Relaxed structures from a DFT study of these cases:
- solid In(OtBu)3(C2H7N) (C2H7N has SMILES CNC); molecular crystal, 4 formula units per primitive cell, hypothetical packing copied from the Ga analogue, an ordered model of a disordered crystal
- gaseous In(OtBu)3(C2H7N) (C2H7N has SMILES CNC); 4 formula units per primitive cell, hypothetical packing copied from the Ga analogue, an ordered model of a disordered crystal

They can include metastable forms, forms that only their symmetry keeps from distorting, and reference structures, such as a clean host or a free molecule. Many lattices were held, and may come from another functional.

The crystal (InC14H34NO3), relaxed in rev-vdW-DF2 with the lattice free:
{"group": "P2_1/c", "cell": {"a": 10.261, "b": 12.604, "c": 17.321, "beta": 122.6}, "sites": [["C", "4e", 0.0131, 0.5732, 0.8138], ["C", "4e", 0.0431, 0.5402, 0.2198], ["C", "4e", 0.0692, 0.6255, 0.7569], ["C", "4e", 0.0983, 0.7286, 0.5506], ["C", "4e", 0.1197, 0.1387, 0.6941], ["C", "4e", 0.1308, 0.5957, 0.4537], ["C", "4e", 0.2129, 0.6559, 0.5449], ["C", "4e", 0.2832, 0.5767, 0.6246], ["C", "4e", 0.3457, 0.2006, 0.9688], ["C", "4e", 0.3535, 0.2291, 0.6066], ["C", "4e", 0.3685, 0.5462, 0.1494], ["C", "4e", 0.3857, 0.092, 0.3334], ["C", "4e", 0.4214, 0.6671, 0.3733], ["C", "4e", 0.4501, 0.2459, 0.0656], ["H", "4e", 0.0027, 0.1835, 0.9605], ["H", "4e", 0.0225, 0.1266, 0.8166], ["H", "4e", 0.0358, 0.5458, 0.4456], ["H", "4e", 0.0488, 0.0876, 0.2821], ["H", "4e", 0.0558, 0.7081, 0.9986], ["H", "4e", 0.0739, 0.5786, 0.1745], ["H", "4e", 0.0812, 0.6514, 0.3955], ["H", "4e", 0.084, 0.2218, 0.6738], ["H", "4e", 0.1031, 0.7088, 0.7786], ["H", "4e", 0.1453, 0.5404, 0.2903], ["H", "4e", 0.1533, 0.1057, 0.6486], ["H", "4e", 0.1542, 0.7341, 0.1188], ["H", "4e", 0.1701, 0.5832, 0.7655], ["H", "4e", 0.1935, 0.5258, 0.622], ["H", "4e", 0.2139, 0.5442, 0.4499], ["H", "4e", 0.2219, 0.1386, 0.765], ["H", "4e", 0.2494, 0.52, 0.0998], ["H", "4e", 0.2541, 0.242, 0.4249], ["H", "4e", 0.2622, 0.1714, 0.5632], ["H", "4e", 0.2899, 0.1265, 0.9705], ["H", "4e", 0.2973, 0.1986, 0.1111], ["H", "4e", 0.3209, 0.0868, 0.3671], ["H", "4e", 0.3247, 0.0463, 0.2689], ["H", "4e", 0.3429, 0.6199, 0.6903], ["H", "4e", 0.3438, 0.7011, 0.3045], ["H", "4e", 0.3529, 0.6482, 0.4034], ["H", "4e", 0.3654, 0.6264, 0.1734], ["H", "4e", 0.368, 0.526, 0.6219], ["H", "4e", 0.3931, 0.1756, 0.3175], ["H", "4e", 0.4137, 0.1823, 0.9382], ["H", "4e", 0.4232, 0.0084, 0.7085], ["H", "4e", 0.427, 0.196, 0.6762], ["H", "4e", 0.4657, 0.0272, 0.5848], ["H", "4e", 0.4684, 0.5917, 0.366], ["In", "4e", 0.3272, 0.6555, 0.9802], ["N", "4e", 0.4562, 0.5499, 0.1042], ["O", "4e", 0.1353, 0.5633, 0.9083], ["O", "4e", 0.3413, 0.714, 0.5553], ["O", "4e", 0.4816, 0.6553, 0.9378]]}

A free molecule (14 C, 34 H, 1 In, 1 N and 3 O atoms), relaxed in rev-vdW-DF2:
53
pbc="F F F"
H -1.827 2.099 -0.161
H -3.296 1.089 -0.338
H -3.157 2.644 -1.209
H -0.147 2.239 -2.061
H -1.435 2.843 -3.138
H -0.493 1.405 -3.61
H -2.565 -0.016 -3.857
H -3.586 1.395 -3.451
H -3.739 -0.125 -2.519
H -2.59 -0.953 0.919
H -2.244 -0.899 2.676
H -3.182 -2.255 1.982
H -1.391 -2.577 -0.564
H -1.93 -3.956 0.421
H -0.187 -3.719 0.136
H -0.587 -2.547 3.685
H 0.264 -3.708 2.632
H -1.476 -3.933 2.983
H 2.054 0.059 2.189
H 3.47 0.832 1.399
H 2.938 1.368 3.016
H 1.756 4.081 0.626
H 3.286 3.177 0.471
H 2.772 3.79 2.071
H -0.25 2.996 1.736
H 0.705 2.705 3.219
H -0.109 1.341 2.416
H 3.357 -2.597 -1.212
H 2.244 -2.512 0.21
H 3.312 -1.138 -0.173
H 2.893 -1.07 -3.152
H 2.68 0.371 -2.097
H 1.343 -0.156 -3.156
H 1.051 -2.072 -1.829
O -1.299 -0.178 -1.585
O 0.058 -1.391 1.443
O 1.27 1.579 0.06
C -2.6 1.755 -0.871
C -0.947 1.932 -2.755
C -3.03 0.543 -3.03
C -2.342 -1.564 1.804
C -1.14 -3.195 0.316
C -0.69 -3.184 2.793
C 2.587 1.013 2.033
C 2.418 3.355 1.123
C 0.43 2.288 2.236
C -1.952 1.013 -2.047
C -1.028 -2.32 1.573
C 1.666 2.041 1.362
C 2.704 -1.943 -0.609
C 2.177 -0.504 -2.532
N 1.641 -1.333 -1.432
In 0.145 -0.106 -0.142

A free molecule (14 C, 34 H, 1 In, 1 N and 3 O atoms), relaxed in rev-vdW-DF2:
53
pbc="F F F"
H -1.655 2.18 -0.523
H -3.153 1.238 -0.802
H -2.823 2.714 -1.754
H 0.235 2.088 -2.214
H -0.88 2.677 -3.476
H 0.019 1.158 -3.732
H -2.097 -0.164 -4.126
H -3.068 1.327 -3.943
H -3.421 -0.108 -2.932
H -0.421 -3.677 0.365
H -1.463 -2.531 -0.555
H -2.197 -3.805 0.446
H -1.173 -2.225 3.748
H -0.274 -3.504 2.89
H -2.054 -3.612 3.039
H -3.526 -1.932 1.719
H -2.734 -0.744 0.653
H -2.601 -0.577 2.432
H 1.761 0.114 2.435
H 3.32 0.737 1.797
H 2.61 1.434 3.279
H 2.742 3.775 2.14
H 1.952 4.001 0.55
H 3.423 3 0.678
H -0.256 3.132 1.452
H 0.472 2.91 3.07
H -0.32 1.534 2.266
H 3.332 -2.829 -0.599
H 2.08 -2.565 0.678
H 3.244 -1.274 0.287
H 1.648 -0.523 -2.975
H 3.143 -1.491 -2.718
H 2.894 0.054 -1.833
H 1.128 -2.286 -1.51
O -1.11 -0.223 -1.716
O -0.199 -1.273 1.53
O 1.373 1.495 0.112
C -2.362 1.825 -1.293
C -0.497 1.772 -2.977
C -2.617 0.48 -3.401
C -1.356 -3.094 0.389
C -1.208 -2.921 2.897
C -2.632 -1.299 1.601
C 2.373 1.019 2.285
C 2.489 3.283 1.188
C 0.302 2.43 2.092
C -1.632 0.964 -2.332
C -1.345 -2.134 1.588
C 1.623 2.039 1.418
C 2.649 -2.096 -0.136
C 2.395 -0.839 -2.235
N 1.709 -1.532 -1.125
In 0.158 -0.124 -0.119
